Relaxed surfaces of KLuMo2O8 (Pbcn)

Miller indices refer to the conventional cell with roughly a = 5.0 Å, b = 18.3 Å, c = 7.8 Å. A slab's termination, or an adsorbate's site, needn't be the most stable one. Unless it was free, the lattice is the bulk crystal's, which may come from another functional.

A (010) slab (4 K, 4 Lu, 8 Mo and 32 O atoms), relaxed in r2SCAN:
48
Lattice="5.0209 0 0 0 7.833 0 0 0 33.1868" pbc="T T F"
K 0 5.875 7.994
O 3.005 4.089 8.47
O 2.016 7.66 8.47
Mo 2.408 3.974 10.082
Mo 2.613 7.776 10.082
O 3.693 1.336 10.169
O 1.328 2.58 10.169
O 1.288 5.361 10.26
O 3.733 6.389 10.26
O 1.229 0.031 11.293
O 3.792 3.885 11.293
Lu 0 1.958 11.873
Lu 0 5.875 12.021
O 1.234 3.937 12.584
O 3.787 7.813 12.584
O 1.291 1.46 13.646
O 3.73 2.456 13.646
O 3.691 5.243 13.71
O 1.33 6.507 13.71
Mo 2.407 0.074 13.795
Mo 2.614 3.843 13.795
O 3.028 0.116 15.402
O 1.992 3.8 15.402
K 0 1.958 16.119
K 2.51 5.875 17.068
O 4.503 4.033 17.785
O 0.518 7.717 17.785
Mo 0.103 3.99 19.391
Mo 4.918 7.759 19.391
O 3.84 1.326 19.476
O 1.181 2.59 19.476
O 1.22 5.377 19.541
O 3.801 6.373 19.541
O 1.277 0.02 20.603
O 3.744 3.896 20.603
Lu 2.51 1.958 21.166
Lu 2.51 5.875 21.314
O 1.282 3.948 21.894
O 3.739 7.802 21.894
O 1.222 1.444 22.927
O 3.798 2.473 22.927
O 3.838 5.253 23.018
O 1.183 6.497 23.018
Mo 0.102 0.057 23.105
Mo 4.919 3.86 23.105
O 4.526 0.173 24.717
O 0.495 3.744 24.717
K 2.51 1.958 25.193

A (021) slab (8 K, 8 Lu, 16 Mo and 64 O atoms), relaxed in r2SCAN with the first 36 atoms held:
96
Lattice="5.0209 0 0 0 24.2914 0 0 0 27.2804" pbc="T T F"
O 3.732 0.358 11.425
O 3.799 12.504 11.425
K 2.51 5.168 11.841
Mo 4.912 8.166 11.782
K 0 17.314 11.841
Mo 2.62 20.311 11.782
Lu 2.51 10.832 12.187
Lu 0 22.977 12.187
Mo 2.62 1.363 12.398
Mo 4.912 13.509 12.398
O 0.52 6.912 12.781
O 3.835 9.124 12.806
O 1.99 19.057 12.781
O 3.696 21.269 12.806
O 1.239 0.496 13.256
O 1.271 12.642 13.256
O 3.696 2.212 13.514
O 3.835 14.357 13.514
O 1.186 9.934 13.766
O 1.325 22.08 13.766
O 3.75 11.65 14.024
O 3.781 23.795 14.024
O 1.325 3.022 14.474
O 3.031 5.234 14.499
O 1.186 15.168 14.474
O 4.5 17.38 14.499
Mo 0.109 10.782 14.883
Mo 2.401 22.928 14.883
Lu 0 1.314 15.094
Lu 2.51 13.46 15.094
K 0 6.977 15.439
K 2.51 19.123 15.439
Mo 2.401 3.98 15.498
Mo 0.109 16.126 15.498
O 1.222 11.788 15.855
O 1.289 23.933 15.855
O 0.544 5.09 7.425
O 1.967 17.236 7.425
O 3.661 7.149 8.018
O 3.87 19.294 8.018
O 1.072 9.948 8.416
O 1.438 22.094 8.416
O 3.016 0.14 8.473
O 4.515 12.286 8.473
Mo 4.808 5.915 8.703
Mo 2.724 18.06 8.703
Lu 2.443 8.389 9.252
Lu 0.068 20.535 9.252
K 4.899 2.081 9.373
K 2.632 14.227 9.373
Mo 0.131 11.04 9.454
Mo 2.379 23.185 9.454
O 1.104 6.796 9.647
O 1.406 18.941 9.647
O 4.088 4.665 9.701
O 3.443 16.811 9.701
O 3.746 10.06 10.151
O 3.785 22.206 10.151
O 1.267 11.826 10.592
O 1.243 23.972 10.592
O 3.722 7.364 10.729
O 3.809 19.51 10.729
O 1.278 9.171 11.101
O 1.233 21.316 11.101
O 1.974 2.546 11.323
O 0.537 14.691 11.323
O 4.484 9.6 15.957
O 3.047 21.746 15.957
O 3.788 2.975 16.179
O 3.743 15.121 16.179
O 1.211 4.782 16.551
O 1.299 16.927 16.551
O 3.778 0.32 16.689
O 3.753 12.466 16.689
O 1.236 2.086 17.129
O 1.275 14.231 17.129
O 3.614 5.35 17.634
O 1.578 7.481 17.579
O 3.917 17.496 17.634
O 0.932 19.626 17.579
Mo 2.642 1.106 17.827
Mo 4.89 13.252 17.827
K 2.388 10.065 17.907
K 0.122 22.21 17.907
Lu 4.953 3.757 18.029
Lu 2.578 15.902 18.029
Mo 2.297 6.231 18.577
Mo 0.213 18.377 18.577
O 0.506 12.005 18.807
O 2.005 24.151 18.807
O 3.583 2.197 18.864
O 3.949 14.343 18.864
O 1.15 4.997 19.262
O 1.36 17.143 19.262
O 3.054 7.055 19.855
O 4.477 19.201 19.855

A (031) slab (12 K, 12 Lu, 24 Mo and 96 O atoms), relaxed in r2SCAN with the first 90 atoms held:
144
Lattice="5.0209 0 0 0 29.9475 0 0 0 32.9646" pbc="T T F"
O 3.696 2.142 12.275
O 3.75 15.341 12.332
O 1.239 0.409 12.365
O 1.222 17.176 12.411
O 0.52 20.093 12.493
K 0 22.751 12.473
O 3.031 5.3 12.636
O 3.696 26.82 12.627
O 1.222 11.993 12.655
O 3.799 17.955 13.026
O 1.99 24.648 13.045
O 1.325 3.128 13.054
K 0 7.196 13.208
O 4.5 9.855 13.188
O 3.799 12.771 13.27
O 1.271 14.606 13.349
O 3.781 29.538 13.316
O 1.325 27.806 13.406
Mo 4.912 19.134 13.778
Mo 2.401 4.271 13.866
Lu 0 1.578 14.002
Lu 2.51 16.469 14.107
Mo 4.912 13.776 14.243
Mo 2.401 28.86 14.331
O 3.835 20.189 14.703
O 3.781 3.441 14.76
O 1.289 5.276 14.839
O 1.271 18.456 14.793
O 1.99 8.192 14.921
K 2.51 10.851 14.9
O 1.289 0.092 15.083
O 3.835 14.919 15.055
O 4.5 23.347 15.064
O 3.732 6.054 15.454
O 0.52 12.747 15.473
O 1.186 21.175 15.482
K 2.51 25.243 15.636
O 3.031 27.902 15.616
O 3.732 0.871 15.698
O 3.75 17.638 15.744
O 1.239 2.706 15.776
O 1.186 15.905 15.834
Mo 2.62 7.234 16.206
Mo 0.109 22.318 16.293
Lu 2.51 19.625 16.43
Lu 0 4.568 16.535
Mo 2.62 1.875 16.671
Mo 0.109 16.959 16.759
O 3.696 8.288 17.13
O 1.239 6.556 17.221
O 3.75 21.488 17.188
O 1.222 23.323 17.267
O 0.52 26.239 17.348
K 0 28.898 17.328
O 3.696 3.018 17.483
O 3.031 11.446 17.491
O 1.222 18.139 17.511
O 1.99 0.846 17.901
O 1.325 9.274 17.909
O 3.799 24.101 17.882
O 4.5 16.001 18.044
K 0 13.343 18.064
O 3.799 18.918 18.126
O 3.781 5.737 18.172
O 1.271 20.752 18.204
O 1.325 4.004 18.262
Mo 4.912 25.281 18.634
Mo 2.401 10.418 18.721
Lu 0 7.724 18.858
Lu 2.51 22.615 18.963
Mo 4.912 19.922 19.099
Mo 2.401 5.059 19.186
O 3.781 9.587 19.616
O 1.271 24.602 19.649
O 3.835 26.335 19.558
O 1.289 11.422 19.695
O 1.99 14.339 19.776
K 2.51 16.997 19.756
O 1.289 6.238 19.938
O 3.835 21.065 19.911
O 4.5 29.493 19.919
O 3.732 12.201 20.31
O 0.52 18.893 20.329
O 1.186 27.321 20.337
K 2.51 1.442 20.492
O 3.031 4.101 20.472
O 3.732 7.017 20.554
O 1.239 8.852 20.632
O 3.75 23.784 20.599
O 1.186 22.051 20.69
O 3.03 29.059 7.783
O 1.979 21.856 8.121
O 1.491 26.739 8.161
O 3.933 23.937 8.333
K 4.953 0.978 8.525
Mo 2.402 28.014 8.99
Mo 2.77 22.866 9.233
Lu 0.118 25.389 9.317
O 3.819 27.187 9.84
O 1.2 28.99 9.894
O 2.003 1.988 10.014
O 1.486 23.931 10.025
O 4.518 17.131 10.21
O 3.484 21.804 10.428
O 1.086 14.85 10.64
O 3.667 29.797 10.617
K 2.647 19.222 10.746
O 0.761 9.909 10.763
O 3.731 11.863 10.91
O 1.293 26.529 10.948
O 3.887 24.66 10.978
Mo 2.612 1.104 11.357
Mo 0.138 16.13 11.438
Lu 2.478 13.436 11.726
Lu 0.009 28.373 11.695
Mo 2.663 25.645 11.823
Mo 4.971 10.91 11.871
Mo 2.46 13.283 21.094
Mo 0.153 28.496 21.142
Lu 4.989 10.758 21.239
Lu 2.519 25.768 21.27
Mo 2.648 8.064 21.526
Mo 0.101 23.089 21.607
O 3.803 27.612 22.017
O 1.376 29.481 21.987
O 1.22 12.33 22.055
K 0.136 4.971 22.218
O 3.272 14.285 22.201
O 3.596 9.343 22.324
O 1.157 24.344 22.348
O 0.973 2.39 22.537
O 2.008 7.062 22.755
O 3.996 0.263 22.94
O 4.514 22.205 22.95
O 3.711 25.151 23.071
O 1.309 26.953 23.125
Lu 2.628 28.751 23.648
Mo 0.26 1.327 23.732
Mo 4.912 26.127 23.975
K 2.442 23.215 24.439
O 1.423 0.257 24.632
O 4.49 2.338 24.844
O 4.001 27.402 24.803
O 0.519 25.082 25.182
